Relaxed structures: I41/amd YSi2(001) on F-43m GaSb(100)

5 cells of YSi2(001) on 4 of GaSb(100), with [120] along [01-1]; the film is strained by −2.2% and −2.2% in the plane and +3.1% along its normal. The learned potential PET-MAD placed the film on the substrate, for up to three pairs of terminations. DFT then relaxed up to 6 Å on each side of the interface, with the rest of the substrate held and the rest of the film rigid, and the same atoms of each slab alone.

The interface (32 Ga, 32 Sb, 40 Si and 20 Y atoms), relaxed in r2SCAN+rVV10:
124
Lattice="0 8.6404 0 -8.6404 0 0 0 0 51.84" pbc="T T F"
Sb -2.249 0.001 6.656
Sb -6.569 4.321 6.656
Ga -2.153 1.584 8.643
Ga -6.476 2.728 8.64
Ga -6.473 5.904 8.643
Ga -2.156 7.048 8.64
Sb -8.637 2.159 10.064
Sb -4.316 2.17 10.06
Sb -8.636 6.491 10.06
Sb -4.317 6.479 10.064
Ga -8.618 0.004 11.616
Ga -4.343 0.006 11.605
Ga -4.298 4.324 11.616
Ga -0.023 4.326 11.605
Sb -6.48 0 13.145
Sb -2.16 0 13.145
Sb -6.48 4.32 13.145
Sb -2.16 4.32 13.145
Ga -6.48 2.16 14.672
Ga -2.16 2.16 14.672
Ga -6.48 6.48 14.672
Ga -2.16 6.48 14.672
Sb -4.32 2.16 16.199
Sb 0 2.16 16.199
Sb -4.32 6.48 16.199
Sb 0 6.48 16.199
Ga -4.32 0 17.727
Ga 0 0 17.727
Ga -4.32 4.32 17.727
Ga 0 4.32 17.727
Sb -6.48 0 19.254
Sb -2.16 0 19.254
Sb -6.48 4.32 19.254
Sb -2.16 4.32 19.254
Ga -6.48 2.16 20.782
Ga -2.16 2.16 20.782
Ga -6.48 6.48 20.782
Ga -2.16 6.48 20.782
Sb -4.32 2.16 22.309
Sb 0 2.16 22.309
Sb -4.32 6.48 22.309
Sb 0 6.48 22.309
Ga -4.32 0 23.837
Ga 0 0 23.837
Ga -4.32 4.32 23.837
Ga 0 4.32 23.837
Sb -6.48 0 25.364
Sb -2.16 0 25.364
Sb -6.48 4.32 25.364
Sb -2.16 4.32 25.364
Ga -6.457 2.115 26.897
Ga -2.204 2.194 26.903
Ga -2.114 6.446 26.901
Ga -6.498 6.526 26.898
Sb -4.338 1.873 28.45
Sb -0.015 2.221 28.438
Sb -4.299 6.409 28.44
Sb -8.62 6.755 28.45
Ga -4.81 4.106 29.794
Ga -8.142 4.521 29.797
Ga -0.933 0.438 30.298
Ga -3.365 8.171 30.31
Sb -2.154 4.307 30.542
Sb -6.472 8.629 30.456
Si -6.474 4.307 31.656
Si -4.616 1.049 31.92
Si -8.324 7.566 31.923
Si -1.236 2.411 32.025
Si -3.067 6.202 32.026
Y -7.306 1.709 33.16
Y -3.882 3.481 33.179
Y -0.419 5.133 33.179
Y -5.636 6.906 33.163
Y -2.15 8.627 33.269
Si -6.471 4.307 34.117
Si -4.75 0.844 34.268
Si -1.286 2.578 34.348
Si -3.014 6.036 34.349
Si -8.191 7.771 34.269
Si -8.126 3.473 35.545
Si -4.815 5.141 35.546
Si -3.061 1.714 35.58
Si -1.239 6.899 35.58
Si -6.47 8.627 35.55
Y -0.419 0.845 36.802
Y -5.616 2.585 36.802
Y -2.149 4.307 36.812
Y -7.323 6.028 36.803
Y -3.88 7.769 36.802
Si -3.014 1.714 38.025
Si -8.198 3.442 38.025
Si -4.742 5.17 38.025
Si -1.286 6.898 38.025
Si -6.47 8.626 38.025
Si -7.328 1.719 39.35
Si -3.872 3.447 39.35
Si -0.415 5.175 39.35
Si -5.6 6.903 39.35
Si -2.143 8.631 39.35
Y -4.736 0.855 40.49
Y -1.28 2.583 40.49
Y -6.464 4.311 40.49
Y -3.008 6.039 40.49
Y -8.192 7.767 40.49
Si -7.328 1.718 41.695
Si -3.872 3.446 41.695
Si -0.416 5.174 41.695
Si -5.6 6.902 41.695
Si -2.144 8.63 41.695
Si -0.419 0.855 42.994
Si -5.604 2.583 42.994
Si -2.147 4.311 42.994
Si -7.332 6.039 42.994
Si -3.876 7.768 42.994
Y -3.01 1.715 44.172
Y -8.194 3.443 44.172
Y -4.738 5.171 44.172
Y -1.282 6.899 44.172
Y -6.466 8.627 44.172
Si -0.421 0.848 45.295
Si -5.605 2.576 45.295
Si -2.149 4.304 45.295
Si -7.333 6.032 45.295
Si -3.877 7.761 45.295

The strained slab of I41/amd YSi2(001) alone (40 Si and 20 Y atoms), relaxed in r2SCAN+rVV10:
60
Lattice="0 8.6404 0 -8.6404 0 0 0 0 26.88" pbc="T T F"
Si -4.737 0.843 6.815
Si -1.281 2.571 6.815
Si -6.466 4.299 6.815
Si -3.01 6.028 6.815
Si -8.194 7.756 6.815
Y -7.33 1.708 7.971
Y -3.873 3.436 7.971
Y -0.417 5.164 7.97
Y -5.601 6.892 7.971
Y -2.145 8.62 7.971
Si -4.737 0.844 9.109
Si -1.281 2.572 9.109
Si -6.465 4.3 9.109
Si -3.009 6.028 9.109
Si -8.194 7.756 9.109
Si -3.009 1.708 10.396
Si -8.193 3.436 10.396
Si -4.737 5.164 10.396
Si -1.281 6.892 10.396
Si -6.465 8.62 10.396
Y -0.416 0.844 11.587
Y -5.601 2.572 11.587
Y -2.144 4.3 11.587
Y -7.329 6.028 11.587
Y -3.873 7.756 11.587
Si -3.01 1.708 12.774
Si -8.194 3.436 12.774
Si -4.738 5.164 12.774
Si -1.282 6.893 12.774
Si -6.466 8.62 12.774
Si -7.323 1.713 14.099
Si -3.867 3.441 14.099
Si -0.411 5.169 14.099
Si -5.595 6.897 14.099
Si -2.139 8.625 14.099
Y -4.731 0.849 15.239
Y -1.275 2.577 15.239
Y -6.46 4.305 15.239
Y -3.003 6.033 15.239
Y -8.188 7.761 15.239
Si -7.324 1.712 16.444
Si -3.868 3.44 16.444
Si -0.412 5.168 16.444
Si -5.596 6.896 16.444
Si -2.14 8.624 16.444
Si -0.415 0.849 17.742
Si -5.599 2.578 17.742
Si -2.143 4.306 17.742
Si -7.327 6.034 17.742
Si -3.871 7.762 17.742
Y -3.006 1.709 18.921
Y -8.19 3.437 18.921
Y -4.734 5.165 18.921
Y -1.278 6.893 18.921
Y -6.462 8.621 18.921
Si -0.417 0.842 20.044
Si -5.601 2.571 20.044
Si -2.145 4.299 20.044
Si -7.329 6.027 20.044
Si -3.873 7.755 20.044

The interface (32 Ga, 32 Sb, 40 Si and 20 Y atoms), relaxed in r2SCAN+rVV10:
124
Lattice="0 8.6404 0 -8.6404 0 0 0 0 50.4" pbc="T T F"
Ga -8.632 -0.001 6.501
Ga -4.312 4.32 6.501
Sb -6.141 0 6.617
Sb -2.484 0.003 6.621
Sb -6.805 4.323 6.621
Sb -1.821 4.32 6.617
Ga -6.482 2.159 8.224
Ga -2.161 2.16 8.226
Ga -6.481 6.48 8.226
Ga -2.162 6.48 8.224
Sb -4.321 2.171 9.797
Sb 0 2.151 9.798
Sb -4.32 6.472 9.798
Sb -0.001 6.491 9.797
Ga -4.32 0 11.317
Ga 0 0 11.317
Ga -4.32 4.32 11.317
Ga 0 4.32 11.317
Sb -6.48 0 12.844
Sb -2.16 0 12.844
Sb -6.48 4.32 12.844
Sb -2.16 4.32 12.844
Ga -6.48 2.16 14.371
Ga -2.16 2.16 14.371
Ga -6.48 6.48 14.371
Ga -2.16 6.48 14.371
Sb -4.32 2.16 15.899
Sb 0 2.16 15.899
Sb -4.32 6.48 15.899
Sb 0 6.48 15.899
Ga -4.32 0 17.426
Ga 0 0 17.426
Ga -4.32 4.32 17.426
Ga 0 4.32 17.426
Sb -6.48 0 18.954
Sb -2.16 0 18.954
Sb -6.48 4.32 18.954
Sb -2.16 4.32 18.954
Ga -6.48 2.16 20.481
Ga -2.16 2.16 20.481
Ga -6.48 6.48 20.481
Ga -2.16 6.48 20.481
Sb -4.32 2.16 22.009
Sb 0 2.16 22.009
Sb -4.32 6.48 22.009
Sb 0 6.48 22.009
Ga -4.32 0 23.536
Ga 0 0 23.536
Ga -4.32 4.32 23.536
Ga 0 4.32 23.536
Sb -6.49 4.302 25.075
Sb -2.148 4.355 25.064
Sb -6.453 8.639 25.072
Sb -2.185 8.611 25.08
Ga -2.006 2.179 26.533
Ga -6.293 2.156 26.635
Ga -6.64 6.467 26.585
Ga -2.312 6.462 26.682
Sb -8.524 1.777 28.072
Sb -4.087 2.307 28.188
Sb -4.53 6.221 28.201
Sb -0.103 6.859 28.183
Ga -0.025 4.258 29.212
Ga -4.202 8.569 29.366
Si -4.217 4.169 30.325
Si -0.891 2.395 30.58
Si -7.546 5.953 30.555
Si -6.081 0.775 30.696
Si -2.343 7.607 30.67
Y -5.067 6.759 31.747
Y -3.357 1.581 31.861
Y -6.817 3.312 31.851
Y -1.643 5.031 31.858
Y -8.534 8.491 31.874
Si -4.232 4.172 32.811
Si -7.664 5.89 32.926
Si -5.919 0.708 33.018
Si -0.761 2.46 32.957
Si -2.521 7.631 33.002
Si -1.627 0.747 34.249
Si -5.061 2.505 34.246
Si -8.532 4.182 34.249
Si -3.401 5.849 34.232
Si -6.807 7.585 34.241
Y -0.75 6.768 35.444
Y -7.688 1.579 35.455
Y -2.495 3.323 35.499
Y -5.946 5.037 35.515
Y -4.221 8.495 35.483
Si -1.629 0.724 36.671
Si -5.085 2.452 36.671
Si -8.541 4.18 36.671
Si -3.357 5.908 36.671
Si -6.813 7.636 36.671
Si -3.361 1.581 37.996
Si -6.818 3.309 37.996
Si -1.633 5.037 37.996
Si -5.09 6.765 37.996
Si -8.546 8.493 37.996
Y -5.954 0.717 39.136
Y -0.77 2.445 39.136
Y -4.226 4.173 39.136
Y -7.682 5.901 39.136
Y -2.498 7.629 39.136
Si -3.361 1.582 40.341
Si -6.817 3.31 40.341
Si -1.632 5.038 40.341
Si -5.088 6.766 40.341
Si -8.545 8.494 40.341
Si -7.682 1.585 41.64
Si -2.498 3.313 41.64
Si -5.954 5.041 41.64
Si -0.77 6.769 41.64
Si -4.226 8.497 41.64
Y -1.63 0.72 42.818
Y -5.086 2.448 42.818
Y -8.542 4.176 42.818
Y -3.358 5.904 42.818
Y -6.814 7.632 42.818
Si -7.675 1.587 43.941
Si -2.491 3.315 43.941
Si -5.947 5.043 43.941
Si -0.763 6.771 43.941
Si -4.219 8.499 43.941
